Relaxed structures from a DFT study of CN adsorbed on Ir(111) precovered with 6.8 CN per nm²

They can include metastable forms and reference structures, such as a clean host or a free molecule. Learned potentials proposed many of the starting structures, and made any amorphous part.

A slab (C8Ir96N8), relaxed in rev-vdW-DF2 with the first 64 atoms held:
112
Lattice="10.9144 0 0 -5.4572 9.4522 0 0 0 27.5" pbc="T T F"
Ir 1.364 0.788 6
Ir 4.093 0.788 6
Ir 6.822 0.788 6
Ir 9.55 0.788 6
Ir 0 3.151 6
Ir 2.729 3.151 6
Ir 5.457 3.151 6
Ir 8.186 3.151 6
Ir -1.364 5.514 6
Ir 1.364 5.514 6
Ir 4.093 5.514 6
Ir 6.822 5.514 6
Ir -2.729 7.877 6
Ir 0 7.877 6
Ir 2.729 7.877 6
Ir 5.457 7.877 6
Ir 0 0 8.228
Ir 2.729 0 8.228
Ir 5.457 0 8.228
Ir 8.186 0 8.228
Ir -1.364 2.363 8.228
Ir 1.364 2.363 8.228
Ir 4.093 2.363 8.228
Ir 6.822 2.363 8.228
Ir -2.729 4.726 8.228
Ir 0 4.726 8.228
Ir 2.729 4.726 8.228
Ir 5.457 4.726 8.228
Ir -4.093 7.089 8.228
Ir -1.364 7.089 8.228
Ir 1.364 7.089 8.228
Ir 4.093 7.089 8.228
Ir 0 1.575 10.456
Ir 2.729 1.575 10.456
Ir 5.457 1.575 10.456
Ir 8.186 1.575 10.456
Ir -1.364 3.938 10.456
Ir 1.364 3.938 10.456
Ir 4.093 3.938 10.456
Ir 6.822 3.938 10.456
Ir -2.729 6.301 10.456
Ir 0 6.301 10.456
Ir 2.729 6.301 10.456
Ir 5.457 6.301 10.456
Ir -4.093 8.665 10.456
Ir -1.364 8.665 10.456
Ir 1.364 8.665 10.456
Ir 4.093 8.665 10.456
Ir 1.364 0.788 12.684
Ir 4.093 0.788 12.684
Ir 6.822 0.788 12.684
Ir 9.55 0.788 12.684
Ir 0 3.151 12.684
Ir 2.729 3.151 12.684
Ir 5.457 3.151 12.684
Ir 8.186 3.151 12.684
Ir -1.364 5.514 12.684
Ir 1.364 5.514 12.684
Ir 4.093 5.514 12.684
Ir 6.822 5.514 12.684
Ir -2.729 7.877 12.684
Ir 0 7.877 12.684
Ir 2.729 7.877 12.684
Ir 5.457 7.877 12.684
Ir 4.084 2.346 14.9
Ir -1.36 2.375 14.927
Ir 1.354 2.351 14.911
Ir 6.82 2.35 14.884
Ir -2.72 4.717 14.923
Ir 0.018 4.731 14.904
Ir 2.732 4.733 14.888
Ir 5.459 4.736 14.928
Ir -4.081 7.098 14.884
Ir -1.351 7.099 14.906
Ir 1.361 7.097 14.939
Ir 4.099 7.092 14.926
Ir -5.45 9.448 14.918
Ir 0 9.442 14.94
Ir 2.734 9.443 14.877
Ir 2.727 0.012 14.952
Ir 8.2 1.589 17.041
Ir 4.105 3.961 17.036
Ir -2.74 6.293 17.032
Ir 2.742 1.529 17.126
Ir 5.459 1.563 17.132
Ir -1.383 3.918 17.114
Ir 1.371 3.93 17.098
Ir 6.837 3.95 17.118
Ir 0.013 6.293 17.144
Ir 5.471 6.271 17.128
Ir 1.334 8.654 17.122
Ir 4.074 8.671 17.107
Ir -0.028 1.567 17.168
Ir 2.744 6.272 17.16
Ir -4.097 8.668 17.152
Ir -1.359 8.665 17.184
C 5.998 2.558 18.731
C 2.263 3.136 18.657
C -0.717 5.398 18.73
C 6.354 7.632 18.749
C 2.947 8.999 18.682
C -0.159 1.482 19.114
C 2.752 6.09 19.105
C -1.401 8.577 19.132
N 2.883 2.334 19.31
N 6.537 3.442 19.346
N -1.305 4.545 19.344
N 5.935 6.673 19.347
N 1.935 9.139 19.326
N -0.273 1.389 20.278
N 2.732 5.934 20.268
N -1.46 8.474 20.3

A slab (C8Ir96N8), relaxed in rev-vdW-DF2 with the first 64 atoms held:
112
Lattice="10.9144 0 0 -5.4572 9.4522 0 0 0 27.5" pbc="T T F"
Ir 1.364 0.788 6
Ir 4.093 0.788 6
Ir 6.822 0.788 6
Ir 9.55 0.788 6
Ir 0 3.151 6
Ir 2.729 3.151 6
Ir 5.457 3.151 6
Ir 8.186 3.151 6
Ir -1.364 5.514 6
Ir 1.364 5.514 6
Ir 4.093 5.514 6
Ir 6.822 5.514 6
Ir -2.729 7.877 6
Ir 0 7.877 6
Ir 2.729 7.877 6
Ir 5.457 7.877 6
Ir 0 0 8.228
Ir 2.729 0 8.228
Ir 5.457 0 8.228
Ir 8.186 0 8.228
Ir -1.364 2.363 8.228
Ir 1.364 2.363 8.228
Ir 4.093 2.363 8.228
Ir 6.822 2.363 8.228
Ir -2.729 4.726 8.228
Ir 0 4.726 8.228
Ir 2.729 4.726 8.228
Ir 5.457 4.726 8.228
Ir -4.093 7.089 8.228
Ir -1.364 7.089 8.228
Ir 1.364 7.089 8.228
Ir 4.093 7.089 8.228
Ir 0 1.575 10.456
Ir 2.729 1.575 10.456
Ir 5.457 1.575 10.456
Ir 8.186 1.575 10.456
Ir -1.364 3.938 10.456
Ir 1.364 3.938 10.456
Ir 4.093 3.938 10.456
Ir 6.822 3.938 10.456
Ir -2.729 6.301 10.456
Ir 0 6.301 10.456
Ir 2.729 6.301 10.456
Ir 5.457 6.301 10.456
Ir -4.093 8.665 10.456
Ir -1.364 8.665 10.456
Ir 1.364 8.665 10.456
Ir 4.093 8.665 10.456
Ir 1.364 0.788 12.684
Ir 4.093 0.788 12.684
Ir 6.822 0.788 12.684
Ir 9.55 0.788 12.684
Ir 0 3.151 12.684
Ir 2.729 3.151 12.684
Ir 5.457 3.151 12.684
Ir 8.186 3.151 12.684
Ir -1.364 5.514 12.684
Ir 1.364 5.514 12.684
Ir 4.093 5.514 12.684
Ir 6.822 5.514 12.684
Ir -2.729 7.877 12.684
Ir 0 7.877 12.684
Ir 2.729 7.877 12.684
Ir 5.457 7.877 12.684
Ir 2.741 0.004 14.947
Ir 1.353 2.349 14.923
Ir 4.095 2.336 14.912
Ir 6.822 2.337 14.909
Ir -1.368 2.375 14.917
Ir 0.02 4.731 14.911
Ir 2.731 4.723 14.892
Ir 5.463 4.726 14.919
Ir 8.19 4.711 14.919
Ir -4.075 7.092 14.879
Ir -1.341 7.1 14.91
Ir 1.363 7.086 14.937
Ir 4.087 7.083 14.906
Ir 0.007 9.438 14.943
Ir 2.721 9.438 14.898
Ir -5.45 9.451 14.902
Ir 4.104 3.966 17.032
Ir -2.736 6.29 17.028
Ir 4.073 8.633 17.026
Ir 0.02 1.549 17.105
Ir 2.74 1.526 17.129
Ir 5.472 1.559 17.145
Ir 8.205 1.569 17.117
Ir -1.376 3.938 17.102
Ir 1.382 3.915 17.114
Ir 6.834 3.963 17.117
Ir 0.019 6.289 17.148
Ir 5.465 6.276 17.115
Ir -4.086 8.66 17.139
Ir 2.754 6.284 17.18
Ir 1.378 8.64 17.176
Ir -1.36 8.661 17.181
C 9.338 1.377 18.712
C 5.891 2.636 18.731
C 2.101 3.025 18.713
C -0.685 5.38 18.739
C 6.254 7.691 18.737
C 2.805 6.003 19.11
C -1.534 8.501 19.119
C 1.557 8.807 19.114
N -0.557 1.293 19.345
N 6.369 3.56 19.338
N -1.263 4.516 19.346
N 2.673 2.179 19.351
N 5.8 6.759 19.35
N 2.808 5.724 20.25
N -1.706 8.335 20.268
N 1.724 9.001 20.26

A slab (C8Ir96N8), relaxed in rev-vdW-DF2 with the first 64 atoms held:
112
Lattice="10.9144 0 0 -5.4572 9.4522 0 0 0 27.5" pbc="T T F"
Ir 1.364 0.788 6
Ir 4.093 0.788 6
Ir 6.822 0.788 6
Ir 9.55 0.788 6
Ir 0 3.151 6
Ir 2.729 3.151 6
Ir 5.457 3.151 6
Ir 8.186 3.151 6
Ir -1.364 5.514 6
Ir 1.364 5.514 6
Ir 4.093 5.514 6
Ir 6.822 5.514 6
Ir -2.729 7.877 6
Ir 0 7.877 6
Ir 2.729 7.877 6
Ir 5.457 7.877 6
Ir 0 0 8.228
Ir 2.729 0 8.228
Ir 5.457 0 8.228
Ir 8.186 0 8.228
Ir -1.364 2.363 8.228
Ir 1.364 2.363 8.228
Ir 4.093 2.363 8.228
Ir 6.822 2.363 8.228
Ir -2.729 4.726 8.228
Ir 0 4.726 8.228
Ir 2.729 4.726 8.228
Ir 5.457 4.726 8.228
Ir -4.093 7.089 8.228
Ir -1.364 7.089 8.228
Ir 1.364 7.089 8.228
Ir 4.093 7.089 8.228
Ir 0 1.575 10.456
Ir 2.729 1.575 10.456
Ir 5.457 1.575 10.456
Ir 8.186 1.575 10.456
Ir -1.364 3.938 10.456
Ir 1.364 3.938 10.456
Ir 4.093 3.938 10.456
Ir 6.822 3.938 10.456
Ir -2.729 6.301 10.456
Ir 0 6.301 10.456
Ir 2.729 6.301 10.456
Ir 5.457 6.301 10.456
Ir -4.093 8.665 10.456
Ir -1.364 8.665 10.456
Ir 1.364 8.665 10.456
Ir 4.093 8.665 10.456
Ir 1.364 0.788 12.684
Ir 4.093 0.788 12.684
Ir 6.822 0.788 12.684
Ir 9.55 0.788 12.684
Ir 0 3.151 12.684
Ir 2.729 3.151 12.684
Ir 5.457 3.151 12.684
Ir 8.186 3.151 12.684
Ir -1.364 5.514 12.684
Ir 1.364 5.514 12.684
Ir 4.093 5.514 12.684
Ir 6.822 5.514 12.684
Ir -2.729 7.877 12.684
Ir 0 7.877 12.684
Ir 2.729 7.877 12.684
Ir 5.457 7.877 12.684
Ir 2.734 0.013 14.942
Ir 5.459 0.003 14.903
Ir 1.376 2.347 14.898
Ir 9.549 2.348 14.897
Ir 4.117 2.356 14.91
Ir 6.828 2.369 14.919
Ir -2.718 4.711 14.919
Ir 0.009 4.738 14.923
Ir 2.742 4.725 14.893
Ir 5.462 4.717 14.914
Ir -1.372 7.097 14.883
Ir 1.371 7.087 14.911
Ir 6.813 7.097 14.918
Ir -5.452 9.447 14.936
Ir 2.732 9.449 14.885
Ir 4.111 7.09 14.956
Ir 1.373 3.974 17.034
Ir -2.708 6.299 17.034
Ir 1.379 8.656 17.03
Ir 2.745 1.539 17.113
Ir 0.041 1.576 17.13
Ir 5.494 1.553 17.146
Ir 8.178 1.575 17.132
Ir 4.102 3.942 17.109
Ir -1.363 3.975 17.112
Ir 0.017 6.284 17.123
Ir 5.451 6.309 17.128
Ir 4.114 8.634 17.126
Ir 6.868 3.916 17.154
Ir 2.726 6.306 17.174
Ir -4.08 8.672 17.174
Ir -1.361 8.667 17.154
C 8.623 0.503 18.716
C -0.322 2.709 18.694
C 3.261 3.131 18.685
C 6.395 4.965 18.736
C -0.809 7.666 18.739
C 5.651 1.408 19.092
C 2.684 6.142 19.115
C -4.003 8.709 19.122
N 2.659 2.313 19.33
N -0.832 3.6 19.325
N 3.634 9.043 19.349
N 5.885 5.866 19.352
N -0.358 6.734 19.356
N 5.791 1.302 20.252
N 2.653 5.959 20.275
N -3.917 8.748 20.292

A slab (C8Ir96N8), relaxed in rev-vdW-DF2 with the first 64 atoms held:
112
Lattice="10.9144 0 0 -5.4572 9.4522 0 0 0 27.5" pbc="T T F"
Ir 1.364 0.788 6
Ir 4.093 0.788 6
Ir 6.822 0.788 6
Ir 9.55 0.788 6
Ir 0 3.151 6
Ir 2.729 3.151 6
Ir 5.457 3.151 6
Ir 8.186 3.151 6
Ir -1.364 5.514 6
Ir 1.364 5.514 6
Ir 4.093 5.514 6
Ir 6.822 5.514 6
Ir -2.729 7.877 6
Ir 0 7.877 6
Ir 2.729 7.877 6
Ir 5.457 7.877 6
Ir 0 0 8.228
Ir 2.729 0 8.228
Ir 5.457 0 8.228
Ir 8.186 0 8.228
Ir -1.364 2.363 8.228
Ir 1.364 2.363 8.228
Ir 4.093 2.363 8.228
Ir 6.822 2.363 8.228
Ir -2.729 4.726 8.228
Ir 0 4.726 8.228
Ir 2.729 4.726 8.228
Ir 5.457 4.726 8.228
Ir -4.093 7.089 8.228
Ir -1.364 7.089 8.228
Ir 1.364 7.089 8.228
Ir 4.093 7.089 8.228
Ir 0 1.575 10.456
Ir 2.729 1.575 10.456
Ir 5.457 1.575 10.456
Ir 8.186 1.575 10.456
Ir -1.364 3.938 10.456
Ir 1.364 3.938 10.456
Ir 4.093 3.938 10.456
Ir 6.822 3.938 10.456
Ir -2.729 6.301 10.456
Ir 0 6.301 10.456
Ir 2.729 6.301 10.456
Ir 5.457 6.301 10.456
Ir -4.093 8.665 10.456
Ir -1.364 8.665 10.456
Ir 1.364 8.665 10.456
Ir 4.093 8.665 10.456
Ir 1.364 0.788 12.684
Ir 4.093 0.788 12.684
Ir 6.822 0.788 12.684
Ir 9.55 0.788 12.684
Ir 0 3.151 12.684
Ir 2.729 3.151 12.684
Ir 5.457 3.151 12.684
Ir 8.186 3.151 12.684
Ir -1.364 5.514 12.684
Ir 1.364 5.514 12.684
Ir 4.093 5.514 12.684
Ir 6.822 5.514 12.684
Ir -2.729 7.877 12.684
Ir 0 7.877 12.684
Ir 2.729 7.877 12.684
Ir 5.457 7.877 12.684
Ir 5.459 0.003 14.889
Ir 1.376 2.363 14.904
Ir 4.088 2.363 14.907
Ir 6.834 2.359 14.907
Ir 9.545 2.369 14.912
Ir 0.006 4.724 14.89
Ir 2.74 4.713 14.941
Ir 5.465 4.724 14.916
Ir 8.192 4.713 14.943
Ir -4.083 7.071 14.9
Ir -1.367 7.082 14.905
Ir 1.375 7.089 14.913
Ir 4.09 7.07 14.907
Ir -5.455 9.449 14.881
Ir -2.734 9.432 14.934
Ir 2.734 9.429 14.953
Ir 0.005 1.559 17.035
Ir 5.459 1.557 17.035
Ir 0.001 6.287 17.032
Ir -1.393 3.932 17.129
Ir 1.389 3.923 17.149
Ir 4.065 3.924 17.118
Ir 6.843 3.921 17.149
Ir 5.466 6.264 17.102
Ir -4.073 8.697 17.088
Ir -1.371 8.658 17.146
Ir 1.397 8.659 17.13
Ir 4.089 8.702 17.105
Ir 2.731 1.551 17.163
Ir 8.201 1.556 17.166
Ir -2.701 6.291 17.159
Ir 2.71 6.287 17.164
C 5.433 7.543 18.575
C 5.698 3.756 18.729
C 0.246 3.902 18.732
C -0.233 8.607 18.732
C 2.595 1.403 19.103
C 8.219 1.526 19.115
C 2.686 6.239 19.113
C -2.697 6.385 19.11
N 5.364 8.651 19.087
N 4.663 3.706 19.342
N -0.793 3.935 19.341
N 0.797 8.616 19.357
N 2.474 1.271 20.264
N 8.218 1.515 20.289
N 2.683 6.191 20.287
N -2.724 6.489 20.279

A slab (C8Ir96N8), relaxed in rev-vdW-DF2 with the first 64 atoms held:
112
Lattice="10.9144 0 0 -5.4572 9.4522 0 0 0 27.5" pbc="T T F"
Ir 1.364 0.788 6
Ir 4.093 0.788 6
Ir 6.822 0.788 6
Ir 9.55 0.788 6
Ir 0 3.151 6
Ir 2.729 3.151 6
Ir 5.457 3.151 6
Ir 8.186 3.151 6
Ir -1.364 5.514 6
Ir 1.364 5.514 6
Ir 4.093 5.514 6
Ir 6.822 5.514 6
Ir -2.729 7.877 6
Ir 0 7.877 6
Ir 2.729 7.877 6
Ir 5.457 7.877 6
Ir 0 0 8.228
Ir 2.729 0 8.228
Ir 5.457 0 8.228
Ir 8.186 0 8.228
Ir -1.364 2.363 8.228
Ir 1.364 2.363 8.228
Ir 4.093 2.363 8.228
Ir 6.822 2.363 8.228
Ir -2.729 4.726 8.228
Ir 0 4.726 8.228
Ir 2.729 4.726 8.228
Ir 5.457 4.726 8.228
Ir -4.093 7.089 8.228
Ir -1.364 7.089 8.228
Ir 1.364 7.089 8.228
Ir 4.093 7.089 8.228
Ir 0 1.575 10.456
Ir 2.729 1.575 10.456
Ir 5.457 1.575 10.456
Ir 8.186 1.575 10.456
Ir -1.364 3.938 10.456
Ir 1.364 3.938 10.456
Ir 4.093 3.938 10.456
Ir 6.822 3.938 10.456
Ir -2.729 6.301 10.456
Ir 0 6.301 10.456
Ir 2.729 6.301 10.456
Ir 5.457 6.301 10.456
Ir -4.093 8.665 10.456
Ir -1.364 8.665 10.456
Ir 1.364 8.665 10.456
Ir 4.093 8.665 10.456
Ir 1.364 0.788 12.684
Ir 4.093 0.788 12.684
Ir 6.822 0.788 12.684
Ir 9.55 0.788 12.684
Ir 0 3.151 12.684
Ir 2.729 3.151 12.684
Ir 5.457 3.151 12.684
Ir 8.186 3.151 12.684
Ir -1.364 5.514 12.684
Ir 1.364 5.514 12.684
Ir 4.093 5.514 12.684
Ir 6.822 5.514 12.684
Ir -2.729 7.877 12.684
Ir 0 7.877 12.684
Ir 2.729 7.877 12.684
Ir 5.457 7.877 12.684
Ir 8.195 0.001 14.919
Ir 1.365 2.345 14.9
Ir 4.094 2.343 14.87
Ir 6.824 2.367 14.879
Ir -2.711 4.735 14.923
Ir 0.012 4.727 14.879
Ir 2.756 4.729 14.896
Ir 5.464 4.734 14.923
Ir -4.085 7.1 14.912
Ir -1.365 7.089 14.938
Ir 1.373 7.084 14.929
Ir 4.1 7.086 14.929
Ir -2.726 9.439 14.924
Ir 0.013 9.424 14.925
Ir 5.453 9.431 14.907
Ir -1.354 2.354 14.95
Ir 5.478 1.543 17.028
Ir 1.384 3.921 17.023
Ir -0.001 1.594 17.13
Ir 2.761 1.584 17.114
Ir 8.194 1.591 17.107
Ir -1.31 3.921 17.102
Ir 4.126 3.917 17.093
Ir 6.82 3.908 17.117
Ir 2.754 6.228 17.139
Ir -2.728 6.33 17.111
Ir 0.009 6.305 17.147
Ir 4.071 8.648 17.143
Ir -4.099 8.688 17.138
Ir 1.343 8.65 17.132
Ir 5.46 6.279 17.157
Ir -1.341 8.661 17.183
C 3.511 2.423 18.721
C 7.333 2.937 18.739
C -0.421 5.269 18.744
C 2.928 8.709 18.739
C 0.817 0.228 18.754
C 6.582 6.251 18.764
C 2.657 5.857 19.061
C -1.349 8.772 19.131
N -0.818 4.301 19.339
N 0.321 1.117 19.392
N 7.823 2.098 19.438
N 4.179 3.186 19.366
N -3.311 6.282 19.391
N 1.892 8.709 19.351
N 2.561 5.606 20.203
N -1.39 8.899 20.297

A slab (C7Ir96N7), relaxed in rev-vdW-DF2 with the first 64 atoms held:
110
Lattice="10.9144 0 0 -5.4572 9.4522 0 0 0 27.5" pbc="T T F"
Ir 1.364 0.788 6
Ir 4.093 0.788 6
Ir 6.822 0.788 6
Ir 9.55 0.788 6
Ir 0 3.151 6
Ir 2.729 3.151 6
Ir 5.457 3.151 6
Ir 8.186 3.151 6
Ir -1.364 5.514 6
Ir 1.364 5.514 6
Ir 4.093 5.514 6
Ir 6.822 5.514 6
Ir -2.729 7.877 6
Ir 0 7.877 6
Ir 2.729 7.877 6
Ir 5.457 7.877 6
Ir 0 0 8.228
Ir 2.729 0 8.228
Ir 5.457 0 8.228
Ir 8.186 0 8.228
Ir -1.364 2.363 8.228
Ir 1.364 2.363 8.228
Ir 4.093 2.363 8.228
Ir 6.822 2.363 8.228
Ir -2.729 4.726 8.228
Ir 0 4.726 8.228
Ir 2.729 4.726 8.228
Ir 5.457 4.726 8.228
Ir -4.093 7.089 8.228
Ir -1.364 7.089 8.228
Ir 1.364 7.089 8.228
Ir 4.093 7.089 8.228
Ir 0 1.575 10.456
Ir 2.729 1.575 10.456
Ir 5.457 1.575 10.456
Ir 8.186 1.575 10.456
Ir -1.364 3.938 10.456
Ir 1.364 3.938 10.456
Ir 4.093 3.938 10.456
Ir 6.822 3.938 10.456
Ir -2.729 6.301 10.456
Ir 0 6.301 10.456
Ir 2.729 6.301 10.456
Ir 5.457 6.301 10.456
Ir -4.093 8.665 10.456
Ir -1.364 8.665 10.456
Ir 1.364 8.665 10.456
Ir 4.093 8.665 10.456
Ir 1.364 0.788 12.684
Ir 4.093 0.788 12.684
Ir 6.822 0.788 12.684
Ir 9.55 0.788 12.684
Ir 0 3.151 12.684
Ir 2.729 3.151 12.684
Ir 5.457 3.151 12.684
Ir 8.186 3.151 12.684
Ir -1.364 5.514 12.684
Ir 1.364 5.514 12.684
Ir 4.093 5.514 12.684
Ir 6.822 5.514 12.684
Ir -2.729 7.877 12.684
Ir 0 7.877 12.684
Ir 2.729 7.877 12.684
Ir 5.457 7.877 12.684
Ir 2.742 0.003 14.882
Ir 10.9 0.009 14.906
Ir 6.828 2.35 14.936
Ir -1.355 2.353 14.917
Ir 1.374 2.363 14.886
Ir 4.095 2.369 14.933
Ir -0.001 4.719 14.905
Ir 2.722 4.731 14.892
Ir 5.454 4.706 14.898
Ir 8.192 4.713 14.89
Ir -1.363 7.066 14.929
Ir 1.37 7.096 14.949
Ir 4.091 7.08 14.933
Ir 6.82 7.089 14.872
Ir 0.009 9.45 14.891
Ir 2.726 9.441 14.957
Ir 1.353 3.938 17.038
Ir -4.068 8.657 17.028
Ir 0.021 1.558 17.102
Ir 8.207 1.564 17.121
Ir -1.332 3.93 17.147
Ir 4.089 3.898 17.115
Ir 6.795 3.907 17.101
Ir -2.711 6.355 17.097
Ir 5.475 6.361 17.071
Ir -1.383 8.643 17.051
Ir 1.378 8.63 17.14
Ir 2.766 1.548 17.153
Ir 5.442 1.58 17.167
Ir -0.015 6.277 17.166
Ir 2.721 6.299 17.163
Ir 4.118 8.654 17.172
C 6.809 5.206 18.561
C 5.902 0.515 18.739
C 1.644 1.593 18.746
C 3.266 5.287 18.748
C 8.979 2.976 18.752
C -0.081 6.094 19.114
N 6.901 6.286 19.122
C 4.227 8.52 19.115
N 0.647 1.653 19.41
N 8.446 2.1 19.376
N 3.741 4.372 19.368
N 0.904 9.041 19.358
N -0.15 5.92 20.272
N 4.319 8.372 20.276
